Relaxed surfaces of CaGe4O9 (P321)

Miller indices refer to the conventional cell with roughly a = 11.1 Å, c = 4.7 Å. A slab's termination, or an adsorbate's site, needn't be the most stable one. Unless it was free, the lattice is the bulk crystal's, which may come from another functional.

A (20-21) slab (9 Ca, 36 Ge and 81 O atoms), relaxed in r2SCAN with the first 49 atoms held:
126
Lattice="11.1445 0 0 5.5723 13.5875 0 0 0 26.2397" pbc="T T F"
O 4.228 9.625 11.259
O 6.88 9.58 11.303
Ge 10.138 3.811 11.396
O 4.156 1.083 11.507
O 9.721 5.53 11.451
Ge 7.559 11.157 11.599
O 12.342 5.252 11.727
O 6.749 0.789 11.798
Ca 7.56 6.732 11.867
Ge 11.145 6.732 11.867
O 6.749 12.675 11.936
O 12.342 8.212 12.008
Ge 7.559 2.307 12.135
O 15.301 12.381 12.228
O 9.721 7.934 12.283
Ge 10.138 9.653 12.339
O 6.88 3.884 12.431
O 4.228 3.839 12.476
O 8.736 10.646 12.828
Ge 4.678 9.813 12.931
O 11.181 1.012 13.061
O 10.527 3.556 13.121
Ca 12.937 12.303 13.079
Ge 4.48 1.207 13.225
O 11.371 10.369 13.388
Ge 5.572 12.777 13.397
O 8.382 1.65 13.537
O 5.811 5.897 13.469
O 2.81 1.592 13.594
O 3.027 6.944 13.55
O 5.525 8.415 13.566
Ge 13.157 8.415 13.566
O 14.171 9.886 13.581
Ge 5.572 4.053 13.734
O 11.371 6.461 13.743
O 5.811 10.933 13.663
Ge 10.052 2.035 13.906
O 10.527 13.274 14.01
O 5.609 2.23 14.07
Ca 12.937 4.527 14.053
Ge 4.678 7.017 14.2
O 8.736 6.184 14.303
O 6.88 12.946 14.7
O 15.373 12.991 14.655
Ge 10.138 7.177 14.793
O 9.721 8.896 14.848
O 4.156 4.449 14.904
Ge 1.986 0.936 14.996
O 12.342 8.618 15.124
O 14.486 13.085 7.632
O 11.592 1.648 7.989
O 9.29 2.34 8.189
Ge 10.025 0.732 8.307
O 12.22 4.575 8.493
Ge 10.924 3.301 8.58
O 11.768 11.383 8.575
O 9.601 4.678 8.71
Ge 13.092 12.59 8.736
O 4.83 8.196 8.784
Ca 7.459 3.357 8.965
O 7.019 0.604 9.163
O 9.957 13.466 9.213
Ge 9.618 6.227 9.554
O 8.063 6.843 9.595
O 5.535 10.96 9.571
O 5.312 5.013 9.739
O 10.524 0.038 9.844
O 2.89 6.401 9.775
Ge 4.639 6.665 9.754
Ge 10.284 11.737 9.871
O 5.654 2.506 10.023
O 11.139 7.007 9.97
O 13.959 11.61 9.955
O 2.932 3.496 10.133
Ge 13.034 4.93 10.057
Ca 12.722 9.463 10.094
Ge 5.551 9.188 10.157
O 8.475 11.731 10.183
O 11.281 3.061 10.334
Ca 2.202 0.559 10.365
Ge 5.592 0.619 10.395
Ge 15.613 12.034 10.505
O 10.536 10.006 10.584
Ge 4.569 3.675 10.768
O 8.691 2.899 10.876
O 5.587 7.436 10.987
O 11.347 12.434 11.071
O 6.922 4.242 15.099
Ca 7.603 10.079 15.066
O 12.491 11.461 15.106
O 1.02 2.34 15.289
Ge 11.104 10.157 15.25
O 9.609 11.272 15.536
O 9.672 2.316 15.59
Ge 7.598 5.778 15.738
Ge 10.092 12.948 15.748
O 4.167 7.31 15.837
O 7.167 7.552 15.875
O 3.269 0.517 16.15
O 11.932 4.768 16.085
O 5.633 9.484 16.085
Ca 7.182 2.13 16.154
O 10.628 6.992 16.476
Ge 15.589 13.031 16.458
Ge 4.758 4.443 16.673
Ge 5.628 7.699 16.807
Ge 12.717 11.695 16.83
Ge 11.136 2.4 16.85
O 11.4 13.064 16.906
O 5.916 5.819 17.008
O 13.903 13.065 17.004
O 5.436 2.972 17.133
O 8.667 5.39 17.058
O 11.522 10.227 17.067
O 10.975 0.684 17.222
Ge 10.443 5.288 17.195
Ca 12.578 8.147 17.317
Ge 4.578 10.109 17.342
O 13.97 10.261 17.351
O 5.219 11.731 17.389
Ge 12.884 4.474 17.644
O 3.354 5.086 17.576
O 1.553 2.766 17.825
O 10.212 3.585 17.775
O 4.917 8.555 18.251
O 11.824 5.719 18.407

A (02-21) slab (9 Ca, 36 Ge and 81 O atoms), relaxed in r2SCAN with the first 49 atoms held:
126
Lattice="11.1445 0 0 -5.5723 13.5875 0 0 0 25.3985" pbc="T T F"
O 9.947 0.127 10.661
O -2.81 8.506 10.85
O 5.619 1.683 10.878
Ge 9.132 1.683 10.878
O 2.763 8.448 10.907
O -1.198 3.239 11.095
Ge 1.093 8.814 11.295
O 1.424 2.961 11.371
O 1.416 10.531 11.435
Ca 3.78 11.382 11.365
O 5.536 8.976 11.492
Ge 3.586 7.04 11.551
O -1.177 10.236 11.726
O 5.333 4.975 11.757
Ge 0 11.697 11.842
O -1.308 12.998 12.023
Ge 1.006 0.445 12.105
O 2.409 5.807 12.05
O 1.344 12.953 12.067
Ge 6.466 1.036 12.27
O 8.118 1.685 12.349
O -0.226 5.245 12.322
O -4.954 12.305 12.344
Ge 0 3.366 12.577
Ca 3.585 3.366 12.577
O -0.226 1.487 12.831
O 8.118 5.047 12.804
O 0.618 8.015 12.809
Ge 6.466 5.696 12.883
Ge 1.006 6.287 13.048
O 2.409 0.925 13.103
O 4.265 7.322 13.13
O 6.916 7.367 13.086
Ge 5.572 8.623 13.311
O 5.333 1.757 13.397
O 4.395 10.083 13.427
Ge -1.986 13.279 13.602
O 6.988 9.789 13.718
O -0.036 11.344 13.661
O 1.424 3.771 13.782
Ca -1.792 8.937 13.788
Ge -4.48 11.506 13.858
O -1.198 3.493 14.058
O -2.81 11.872 14.246
Ge -2.013 5.049 14.275
O 5.619 5.049 14.275
O 2.763 11.814 14.303
O -1.198 6.605 14.492
Ge 1.093 12.18 14.692
O 2.609 4.921 7.489
O -0.347 6.663 7.677
Ca 3.945 6.931 7.865
O -4.539 12.581 8.001
O 5.092 5.021 8.094
Ge 1.118 5.667 8.134
O 5.172 2.261 8.289
O 1.211 9.732 8.283
Ge 3.853 3.657 8.428
O 1.853 7.249 8.494
Ge 0.172 8.242 8.483
O -1.353 9.252 8.513
O 2.547 2.406 8.664
O 6.435 9.272 8.826
O -0.064 1.645 8.901
Ge -4.434 11.035 8.96
O 0.407 4.439 9.165
Ge 1.34 11.169 9.268
O 2.837 11.859 9.263
Ge -5.443 13.473 9.377
O 8.024 1.644 9.469
Ge 6.461 2.447 9.498
Ge 1.081 2.823 9.604
O -2.829 11.223 9.672
Ca 3.824 0.173 9.807
O 6.967 4.079 9.843
O 5.439 11.692 9.926
O -0.132 11.933 9.87
Ge 5.51 5.221 9.955
O 6.883 6.548 10
O 4.376 6.705 10.016
O 4.039 4.008 10.125
Ge -1.861 9.792 10.127
O -0.039 8.008 10.252
O 1.579 0.341 10.433
Ge 6.66 8.269 10.364
Ca -2.098 5.33 10.666
O 1.422 6.393 14.746
Ca 9.05 1.476 14.75
O 5.583 12.348 14.913
O 6.964 0.289 14.987
O 3.951 2.598 15.031
Ge 3.719 10.506 15.003
O -1.045 13.46 15.054
O 5.239 8.525 15.162
Ge 5.485 1.496 15.274
O 6.945 2.677 15.283
O 2.531 9.215 15.273
Ge 1.182 3.759 15.567
O 8.017 5.075 15.65
O -0.633 9.019 15.59
Ge 6.422 4.303 15.68
O 0.552 2.103 15.849
Ge 0.026 6.567 16.031
O -3.261 8.368 16.128
Ge 1.019 9.394 16.133
O -0.075 4.803 16.227
Ca 3.689 6.991 16.244
O 0.764 11.196 16.232
O 2.595 4.316 16.461
Ge 6.228 8.852 16.635
O 4.204 11.059 16.601
Ge 5.771 12.057 16.699
O -3.605 13.011 16.656
Ge 3.841 2.971 16.774
Ca -1.711 11.868 16.828
O 5.161 4.393 16.893
O 1.244 7.784 16.9
O 6.74 10.571 16.936
Ge 1.288 0.998 17.046
O 5.093 1.641 17.04
Ge -1.791 8.565 17.073
O -1.2 6.948 17.29
O 10.906 0.056 17.482
O 5.26 7.898 17.646
O 2.53 2 17.762
O -1.546 9.961 17.98
